Relaxed structures from a DFT study of HN(CH3)2 adsorbed on Si-terminated Mo5Si3(110)

They can include metastable forms and reference structures, such as a clean host or a free molecule. Learned potentials proposed many of the starting structures, and made any amorphous part.

A slab (C2H7Mo30NSi24), relaxed in rev-vdW-DF2 with the first 21 atoms held:
64
Lattice="10.0396 0 0 -0.743 10.012 0 0 0 25" pbc="T T F"
Si 9.141 0.834 6
Si 7.344 2.503 6
Si 5.547 4.172 6
Si 3.75 5.84 6
Si 1.953 7.509 6
Si 0.156 9.178 6
Mo 6.842 0.161 7.01
Mo 1.4 1.508 7.01
Mo 3.248 3.498 7.01
Mo 7.846 4.845 7.01
Mo -0.346 6.835 7.01
Mo 4.251 8.183 7.01
Si 4.121 0.834 7.129
Si 0.527 4.172 7.129
Si 6.973 7.509 7.129
Mo 8.93 2.409 8.058
Mo 5.758 2.597 8.058
Mo 5.335 5.746 8.058
Mo 2.164 5.935 8.058
Mo 1.741 9.083 8.058
Mo 8.61 9.272 8.058
Mo 5.006 0.017 9.418
Si 0.776 0.836 9.368
Si 7.461 0.839 9.378
Mo 3.241 1.66 9.439
Mo 1.415 3.355 9.439
Si 3.862 4.159 9.412
Si 7.216 4.171 9.375
Mo -0.353 4.993 9.419
Mo 7.856 6.69 9.433
Si 0.285 7.502 9.378
Si 3.626 7.505 9.375
Mo 6.09 8.329 9.433
Mo 8.942 2.43 10.719
Mo 5.723 2.606 10.744
Mo 5.353 5.765 10.712
Mo 2.176 5.899 10.743
Mo 1.761 9.097 10.719
Mo 8.589 9.249 10.714
Mo 6.846 0.174 11.735
Mo 1.377 1.482 11.708
Mo 7.884 4.864 11.719
Mo -0.333 6.84 11.735
Mo 4.267 8.222 11.719
Si 4.133 0.827 11.801
Si 0.52 4.183 11.802
Si 6.976 7.513 11.852
Mo 3.24 3.487 11.958
Si 9.141 0.836 12.749
Si 7.347 2.513 12.75
Si 1.963 7.512 12.75
Si 5.617 4.234 12.764
Si 3.806 5.915 12.765
Si 0.159 9.179 12.751
N 2.956 3.169 14.31
H 2.848 1.075 14.618
H 4.506 1.741 14.552
H 0.898 2.765 14.618
H 3.605 3.918 14.58
H 1.324 4.5 14.563
C 3.484 1.922 14.911
C 1.648 3.512 14.916
H 3.493 2.002 16.012
H 1.728 3.523 16.017

A slab (C2H7Mo30NSi24), relaxed in rev-vdW-DF2 with the first 21 atoms held:
64
Lattice="10.0396 0 0 -0.743 10.012 0 0 0 25" pbc="T T F"
Si 9.141 0.834 6
Si 7.344 2.503 6
Si 5.547 4.172 6
Si 3.75 5.84 6
Si 1.953 7.509 6
Si 0.156 9.178 6
Mo 6.842 0.161 7.01
Mo 1.4 1.508 7.01
Mo 3.248 3.498 7.01
Mo 7.846 4.845 7.01
Mo -0.346 6.835 7.01
Mo 4.251 8.183 7.01
Si 4.121 0.834 7.129
Si 0.527 4.172 7.129
Si 6.973 7.509 7.129
Mo 8.93 2.409 8.058
Mo 5.758 2.597 8.058
Mo 5.335 5.746 8.058
Mo 2.164 5.935 8.058
Mo 1.741 9.083 8.058
Mo 8.61 9.272 8.058
Mo 5.003 0.014 9.433
Si 0.771 0.84 9.378
Si 7.467 0.838 9.375
Mo 3.238 1.653 9.433
Mo 1.406 3.35 9.424
Si 3.877 4.171 9.375
Si 7.231 4.184 9.409
Mo -0.362 4.988 9.442
Mo 7.853 6.683 9.442
Si 0.279 7.508 9.362
Si 3.632 7.506 9.378
Mo 6.088 8.325 9.424
Mo 8.921 2.443 10.743
Mo 5.745 2.583 10.707
Mo 5.37 5.74 10.743
Mo 2.156 5.907 10.716
Mo 1.758 9.101 10.72
Mo 8.582 9.262 10.716
Mo 6.826 0.125 11.724
Mo 1.388 1.497 11.738
Mo 3.213 3.479 11.724
Mo -0.31 6.874 11.691
Mo 4.242 8.17 11.738
Si 4.118 0.831 11.847
Si 0.531 4.165 11.813
Si 6.965 7.513 11.814
Mo 7.836 4.835 11.969
Si 9.132 0.831 12.749
Si 3.748 5.831 12.749
Si 7.29 2.432 12.756
Si 5.48 4.112 12.755
Si 1.949 7.495 12.755
Si 0.142 9.173 12.755
H 9.002 6.102 14.067
N 8.313 5.351 14.235
H -0.159 3.94 14.479
H 6.771 6.79 14.482
C 9.011 4.317 15.034
C 7.224 5.957 15.036
H 8.323 3.481 15.221
H 6.452 5.2 15.227
H 9.344 4.738 15.998
H 7.617 6.327 15.999

A slab (C2H7Mo30NSi24), relaxed in rev-vdW-DF2 with the first 21 atoms held:
64
Lattice="10.0396 0 0 -0.743 10.012 0 0 0 25" pbc="T T F"
Si 9.141 0.834 6
Si 7.344 2.503 6
Si 5.547 4.172 6
Si 3.75 5.84 6
Si 1.953 7.509 6
Si 0.156 9.178 6
Mo 6.842 0.161 7.01
Mo 1.4 1.508 7.01
Mo 3.248 3.498 7.01
Mo 7.846 4.845 7.01
Mo -0.346 6.835 7.01
Mo 4.251 8.183 7.01
Si 4.121 0.834 7.129
Si 0.527 4.172 7.129
Si 6.973 7.509 7.129
Mo 8.93 2.409 8.058
Mo 5.758 2.597 8.058
Mo 5.335 5.746 8.058
Mo 2.164 5.935 8.058
Mo 1.741 9.083 8.058
Mo 8.61 9.272 8.058
Mo 5.011 0.018 9.442
Si 0.771 0.835 9.375
Si 7.457 0.823 9.409
Mo 3.242 1.656 9.424
Mo 1.411 3.353 9.433
Si 3.877 4.166 9.378
Si 7.221 4.168 9.375
Mo -0.354 4.992 9.433
Mo 7.857 6.693 9.424
Si 0.274 7.512 9.378
Si 3.627 7.51 9.362
Mo 6.092 8.336 9.442
Mo 8.943 2.423 10.707
Mo 5.767 2.563 10.743
Mo 5.363 5.756 10.716
Mo 2.148 5.917 10.719
Mo 1.749 9.111 10.716
Mo 8.575 9.278 10.743
Mo 1.436 1.527 11.724
Mo 3.26 3.509 11.738
Mo 7.862 4.881 11.724
Mo -0.336 6.848 11.738
Mo 4.215 8.144 11.692
Si 4.117 0.841 11.813
Si 0.53 4.175 11.847
Si 6.98 7.505 11.814
Mo 6.853 0.172 11.969
Si 5.556 4.175 12.75
Si 0.158 9.187 12.749
Si 9.209 0.894 12.754
Si 7.399 2.575 12.756
Si 3.764 5.845 12.755
Si 1.956 7.523 12.755
H 4.949 8.916 14.069
N 5.636 9.67 14.236
H 4.806 1.063 14.479
H 7.187 8.241 14.482
C 5.678 0.69 15.033
C 6.728 9.069 15.037
H 6.363 1.53 15.217
H 7.495 9.832 15.23
H 5.349 0.271 15.999
H 6.337 8.696 15.999

A slab (C2H7Mo30NSi24), relaxed in rev-vdW-DF2 with the first 21 atoms held:
64
Lattice="10.0396 0 0 -0.743 10.012 0 0 0 25" pbc="T T F"
Si 9.141 0.834 6
Si 7.344 2.503 6
Si 5.547 4.172 6
Si 3.75 5.84 6
Si 1.953 7.509 6
Si 0.156 9.178 6
Mo 6.842 0.161 7.01
Mo 1.4 1.508 7.01
Mo 3.248 3.498 7.01
Mo 7.846 4.845 7.01
Mo -0.346 6.835 7.01
Mo 4.251 8.183 7.01
Si 4.121 0.834 7.129
Si 0.527 4.172 7.129
Si 6.973 7.509 7.129
Mo 8.93 2.409 8.058
Mo 5.758 2.597 8.058
Mo 5.335 5.746 8.058
Mo 2.164 5.935 8.058
Mo 1.741 9.083 8.058
Mo 8.61 9.272 8.058
Mo 4.999 0.015 9.435
Si 0.778 0.837 9.378
Si 7.459 0.842 9.383
Mo 3.24 1.651 9.426
Mo 1.412 3.358 9.428
Si 3.882 4.18 9.381
Si 7.21 4.167 9.378
Mo -0.357 4.986 9.428
Mo 7.854 6.694 9.427
Si 0.275 7.508 9.377
Si 3.637 7.5 9.384
Mo 6.093 8.328 9.436
Mo 8.955 2.422 10.725
Mo 5.736 2.566 10.749
Mo 2.138 5.926 10.724
Mo 1.754 9.102 10.72
Mo 8.598 9.258 10.724
Mo 5.357 5.772 10.764
Mo 6.838 0.134 11.74
Mo 1.415 1.525 11.74
Mo 3.219 3.482 11.725
Mo 7.885 4.868 11.717
Mo -0.362 6.822 11.737
Mo 4.253 8.21 11.743
Si 4.116 0.837 11.848
Si 0.531 4.171 11.842
Si 6.976 7.511 11.846
Si 7.395 2.509 12.729
Si 3.684 5.837 12.742
Si 1.942 7.528 12.748
Si 9.147 0.825 12.756
Si 5.565 4.16 12.753
Si 0.157 9.181 12.75
N 5.467 4.229 14.781
H 4.247 2.507 14.901
H 4.636 4.84 14.876
H 6.775 5.879 14.966
H 5.985 2.231 15.223
H 7.521 4.285 15.258
C 5.142 2.915 15.391
C 6.623 4.894 15.428
H 4.964 3.035 16.47
H 6.437 5.003 16.507

A slab (C2H7Mo30NSi24), relaxed in rev-vdW-DF2 with the first 21 atoms held:
64
Lattice="10.0396 0 0 -0.743 10.012 0 0 0 25" pbc="T T F"
Si 9.141 0.834 6
Si 7.344 2.503 6
Si 5.547 4.172 6
Si 3.75 5.84 6
Si 1.953 7.509 6
Si 0.156 9.178 6
Mo 6.842 0.161 7.01
Mo 1.4 1.508 7.01
Mo 3.248 3.498 7.01
Mo 7.846 4.845 7.01
Mo -0.346 6.835 7.01
Mo 4.251 8.183 7.01
Si 4.121 0.834 7.129
Si 0.527 4.172 7.129
Si 6.973 7.509 7.129
Mo 8.93 2.409 8.058
Mo 5.758 2.597 8.058
Mo 5.335 5.746 8.058
Mo 2.164 5.935 8.058
Mo 1.741 9.083 8.058
Mo 8.61 9.272 8.058
Mo 5.002 0.018 9.436
Si 0.77 0.824 9.379
Si 7.476 0.826 9.383
Mo 3.242 1.653 9.427
Mo 1.405 3.35 9.428
Si 3.873 4.167 9.377
Si 7.222 4.175 9.378
Mo -0.35 4.994 9.428
Mo 7.852 6.69 9.426
Si 0.286 7.518 9.38
Si 3.615 7.52 9.384
Mo 6.09 8.324 9.435
Mo 8.941 2.435 10.725
Mo 5.744 2.584 10.723
Mo 5.353 5.761 10.72
Mo 2.156 5.908 10.724
Mo 1.764 9.107 10.763
Mo 8.579 9.247 10.75
Mo 6.815 0.156 11.739
Mo 1.418 1.548 11.718
Mo 3.235 3.481 11.736
Mo 7.86 4.861 11.739
Mo -0.361 6.805 11.723
Mo 4.277 8.186 11.743
Si 4.122 0.838 11.847
Si 0.526 4.175 11.841
Si 6.974 7.504 11.848
Si 9.143 0.888 12.728
Si 5.549 4.172 12.75
Si 3.769 5.832 12.749
Si 1.952 7.445 12.743
Si 7.332 2.508 12.755
Si 0.139 9.192 12.755
N 0.181 9.08 14.784
H 8.575 7.758 14.87
H 0.839 8.286 14.883
H 2.495 0.466 15.007
H 8.188 9.474 15.202
H 0.855 1.121 15.263
C 1.51 0.259 15.446
C 8.92 8.673 15.373
H 1.605 0.077 16.527
H 9.036 8.495 16.452
